Relaxed structures from a DFT study of these cases:
- rutile TiO2 with 1 Mg for Ti and 1 W for Ti in 8 formula units; lowest arrangement found, stress-free
- anatase TiO2 with 1 Mg for Ti and 1 W for Ti in 8 formula units; lowest arrangement found, stress-free
- α-PbO2-type TiO2 with 1 Mg for Ti and 1 W for Ti in 8 formula units; lowest arrangement found, stress-free

They can include metastable forms, forms that only their symmetry keeps from distorting, and reference structures, such as a clean host or a free molecule. Many lattices were held, and may come from another functional. Learned potentials proposed many of the starting structures, and made any amorphous part.

A crystal, started in the rutile structure (MgTi6WO16), loosely relaxed in PBEsol with the lattice free:
{"group": "Cm", "cell": {"a": 13.587, "b": 6.469, "c": 6.613, "beta": 119.07}, "sites": [["Mg", "2a", 0.3574, 0.5, 0.3688], ["O", "2a", 0.1094, 0.5, 0.4234], ["O", "2a", 0.111, 0, 0.3096], ["O", "2a", 0.1111, 0.5, 0.8174], ["O", "2a", 0.1119, 0, 0.9191], ["O", "2a", 0.3529, 0, 0.1644], ["O", "2a", 0.3553, 0, 0.5528], ["O", "2a", 0.3577, 0.5, 0.0561], ["O", "2a", 0.3596, 0.5, 0.6814], ["O", "4b", 0.2248, 0.2935, 0.2348], ["O", "4b", 0.2356, 0.1951, 0.7396], ["O", "4b", 0.4827, 0.1947, 0.9908], ["O", "4b", 0.4914, 0.2968, 0.4969], ["Ti", "2a", 0.0994, 0, 0.5868], ["Ti", "2a", 0.1031, 0.5, 0.1291], ["Ti", "2a", 0.238, 0.5, 0.7444], ["Ti", "2a", 0.3521, 0, 0.8412], ["Ti", "2a", 0.472, 0.5, 0.987], ["Ti", "2a", 0.4945, 0, 0.5212], ["W", "2a", 0.2312, 0, 0.2157]]}

A crystal, started in the rutile structure (1 Mg, 16 O, 6 Ti and 1 W atoms), loosely relaxed in PBEsol with the lattice free:
24
Lattice="4.5925 4.5899 0.0069 4.6524 -4.6498 -0.0031 -4.6249 0.0234 -5.9368" pbc="T T T"
Ti 0.088 -4.602 -5.88
O -1.396 -1.404 -5.893
O 1.394 1.38 -5.877
Ti 2.365 2.326 -4.516
Mg 2.283 -2.331 -4.442
O 0.851 -0.896 -4.385
O -0.922 0.882 -4.383
O 3.715 0.858 -4.437
O 0.866 3.703 -4.434
Ti 4.565 -0.093 -2.971
W 0 0.087 -3.012
O 1.368 1.362 -2.97
O 3.189 3.181 -2.964
O 1.369 -3.275 -2.848
O 3.236 -1.408 -2.842
Ti 2.228 -2.347 -1.575
O 3.728 -3.77 -1.542
O 0.875 -0.92 -1.532
O 5.528 -0.956 -1.447
O 3.718 0.857 -1.427
Ti 2.399 2.307 -1.364
Ti 4.691 -0.068 -0.078
O 1.349 1.354 -0.109
O 3.223 3.227 -0.073

A crystal, started in the rutile structure (1 Mg, 16 O, 6 Ti and 1 W atoms), relaxed in PBEsol with the lattice free:
24
Lattice="4.6301 4.6303 -0.006 4.616 -4.6162 0.0024 -4.6207 -0.0016 -5.9312" pbc="T T T"
O -1.507 -1.419 -5.852
Ti -0.194 0.008 -5.926
O 1.297 -3.267 -5.763
O 3.195 -1.363 -5.764
O 1.334 1.418 -5.849
Ti 2.213 -2.256 -4.519
O 0.821 -0.907 -4.387
O -0.972 0.891 -4.396
O 3.616 0.933 -4.389
W 2.244 2.19 -4.392
O 0.861 3.69 -4.387
O 3.143 3.235 -3.053
Ti -0.132 -0.069 -2.985
O 1.301 1.389 -3.036
O 1.341 -3.234 -2.882
O 3.161 -1.415 -2.893
Ti 4.661 -0.053 -2.822
Ti 2.306 -2.346 -1.575
O 0.834 -0.92 -1.453
O 3.653 -3.738 -1.421
O 5.43 -0.88 -1.401
O 3.68 0.86 -1.446
Mg 2.254 2.305 -1.405
Ti 4.643 4.568 -0.027

A crystal, started in the rutile structure (1 Mg, 16 O, 6 Ti and 1 W atoms), relaxed in r2SCAN+rVV10 with the lattice free:
24
Lattice="4.6236 4.6232 -0.0068 4.5988 -4.5983 0.0014 -4.6077 -0.0071 -5.9444" pbc="T T T"
O -1.5 -1.423 -5.869
Ti -0.184 -0.024 -5.933
O 1.339 1.412 -5.86
O 1.294 -3.253 -5.792
O 3.187 -1.355 -5.791
Ti 2.225 -2.254 -4.536
O 0.82 -0.906 -4.402
O -0.969 0.885 -4.407
O 3.61 0.939 -4.403
W 2.211 2.185 -4.396
O 0.873 3.676 -4.4
O 3.14 3.218 -3.053
Ti -0.146 -0.085 -2.984
O 1.308 1.381 -3.033
O 1.335 -3.219 -2.894
O 3.152 -1.402 -2.908
Ti 4.64 -0.018 -2.818
Ti 2.293 -2.316 -1.579
O 0.831 -0.917 -1.453
O 3.637 -3.722 -1.433
O 5.421 -0.875 -1.413
O 3.672 0.866 -1.443
Mg 2.255 2.303 -1.408
Ti 4.629 4.584 -0.021

A crystal, started in the rutile structure (1 Mg, 16 O, 6 Ti and 1 W atoms), relaxed in LDA with the lattice free:
24
Lattice="4.5866 4.5863 -0.0011 4.5707 -4.5704 0.0009 -4.5785 -0.0066 -5.8851" pbc="T T T"
Ti -0.128 0.017 -5.879
O -1.484 -1.413 -5.807
O 1.322 1.392 -5.807
O 1.274 -3.247 -5.723
O 3.16 -1.36 -5.724
Ti 2.19 -2.272 -4.477
O 0.815 -0.905 -4.357
O -0.967 0.877 -4.359
O 3.585 0.912 -4.353
O 0.855 3.642 -4.351
W 2.244 2.228 -4.349
Ti -0.086 -0.028 -2.954
O 1.294 1.366 -3.007
O 3.126 3.199 -3.011
O 1.316 -3.211 -2.87
O 3.123 -1.403 -2.872
Ti 4.562 -0.054 -2.803
Ti 2.244 -2.324 -1.554
O 3.61 -3.7 -1.415
O 0.826 -0.917 -1.438
O 5.377 -0.88 -1.396
O 3.64 0.856 -1.43
Mg 2.224 2.274 -1.388
Ti 4.557 4.531 -0.018

A crystal, started in the columbite structure (1 Mg, 16 O, 6 Ti and 1 W atoms), loosely relaxed in PBEsol with the lattice free:
24
Lattice="0.0157 -0.0072 4.9123 4.606 5.5815 0.0066 -4.5324 5.5206 -0.0226" pbc="T T T"
O -1.263 2.108 0.358
O -0.955 4.829 0.377
O 3.57 4.802 0.396
O -1.168 7.597 0.357
Ti -2.215 3.629 1.144
Mg 0.003 0.827 1.248
Ti 2.409 3.754 1.227
Ti 0.224 6.436 1.176
O 1.327 7.589 2.039
O 1.367 2.102 2.146
O -3.428 4.737 2.066
O 1.106 4.853 2.061
O -1.146 3.365 2.835
O -1.124 8.877 2.838
O -0.974 6.147 2.88
O 3.603 6.128 2.99
Ti 0.117 10.068 3.591
Ti 0.041 4.475 3.69
W -2.221 7.272 3.654
Ti 2.474 7.33 3.708
O -3.351 6.117 4.435
O 1.329 3.344 4.522
O 1.128 6.149 4.504
O 1.326 8.981 4.51

A crystal, started in the columbite structure (1 Mg, 16 O, 6 Ti and 1 W atoms), loosely relaxed in PBEsol with the lattice free:
24
Lattice="-0.0009 0.0026 4.9207 4.5743 5.5534 0.0021 -4.5618 5.543 0.0037" pbc="T T T"
O -1.198 2.105 0.434
O -1.049 4.871 0.408
O 3.626 4.958 0.381
O -1.207 7.597 0.406
W 0.011 0.944 1.206
Mg 2.29 3.706 1.234
Ti -2.241 3.784 1.272
Ti 0.012 6.407 1.306
O 1.187 2.044 2.036
O -3.515 4.908 2.069
O 0.969 4.947 2.091
O 1.264 7.67 2.066
O 3.537 6.208 2.819
O -1.257 3.432 2.857
O -1.071 6.247 2.854
O -1.176 8.963 2.952
Ti 0.071 4.572 3.673
Ti 2.176 7.403 3.656
Ti -0.013 10.088 3.735
Ti -2.137 7.48 3.782
O 1.217 3.409 4.41
O 1.071 6.217 4.529
O 1.286 8.96 4.538
O -3.503 6.233 4.569

A crystal, started in the columbite structure (MgTi6WO16), relaxed in PBEsol with the lattice free:
{"group": "C2", "cell": {"a": 9.116, "b": 11.095, "c": 4.919, "beta": 90.34}, "sites": [["Mg", "2b", 0, 0.5859, 0.5], ["O", "4c", 0.1128, 0.0591, 0.8315], ["O", "4c", 0.1141, 0.9408, 0.3306], ["O", "4c", 0.1141, 0.4343, 0.3221], ["O", "4c", 0.1168, 0.5567, 0.8494], ["O", "4c", 0.1295, 0.3131, 0.8363], ["O", "4c", 0.1349, 0.8101, 0.8291], ["O", "4c", 0.1352, 0.1897, 0.3317], ["O", "4c", 0.1465, 0.6976, 0.3208], ["Ti", "2a", 0, 0.918, 0], ["Ti", "2b", 0, 0.0901, 0.5], ["Ti", "4c", 0.2378, 0.8297, 0.5013], ["Ti", "4c", 0.2477, 0.6616, 0.0024], ["W", "2a", 0, 0.4184, 0]]}

A crystal, started in the columbite structure (MgTi6WO16), loosely relaxed in r2SCAN+rVV10 with the lattice free:
{"group": "C2", "cell": {"a": 9.102, "b": 11.087, "c": 4.919, "beta": 90.33}, "sites": [["Mg", "2b", 0, 0.5856, 0.5], ["O", "4c", 0.1133, 0.0588, 0.831], ["O", "4c", 0.1143, 0.4356, 0.321], ["O", "4c", 0.1147, 0.9413, 0.3302], ["O", "4c", 0.1167, 0.5562, 0.8473], ["O", "4c", 0.1289, 0.3128, 0.8356], ["O", "4c", 0.1345, 0.8096, 0.8292], ["O", "4c", 0.1349, 0.1903, 0.331], ["O", "4c", 0.1454, 0.6977, 0.3211], ["Ti", "2a", 0, 0.918, 0], ["Ti", "2b", 0, 0.0903, 0.5], ["Ti", "4c", 0.2378, 0.8299, 0.5019], ["Ti", "4c", 0.2465, 0.661, 0.0027], ["W", "2a", 0, 0.4177, 0]]}

A crystal, started in the columbite structure (MgTi6WO16), loosely relaxed in LDA with the lattice free:
{"group": "C2", "cell": {"a": 9.035, "b": 10.988, "c": 4.883, "beta": 90.3}, "sites": [["Mg", "2b", 0, 0.5853, 0.5], ["O", "4c", 0.113, 0.0592, 0.8318], ["O", "4c", 0.1139, 0.9414, 0.3311], ["O", "4c", 0.1143, 0.4343, 0.3236], ["O", "4c", 0.1168, 0.5565, 0.8482], ["O", "4c", 0.1304, 0.3123, 0.836], ["O", "4c", 0.1349, 0.8099, 0.8301], ["O", "4c", 0.1354, 0.1901, 0.3318], ["O", "4c", 0.1451, 0.6971, 0.3213], ["Ti", "2a", 0, 0.9183, 0], ["Ti", "2b", 0, 0.0893, 0.5], ["Ti", "4c", 0.2381, 0.8293, 0.5007], ["Ti", "4c", 0.2477, 0.6627, 0.0023], ["W", "2a", 0, 0.4191, 0]]}
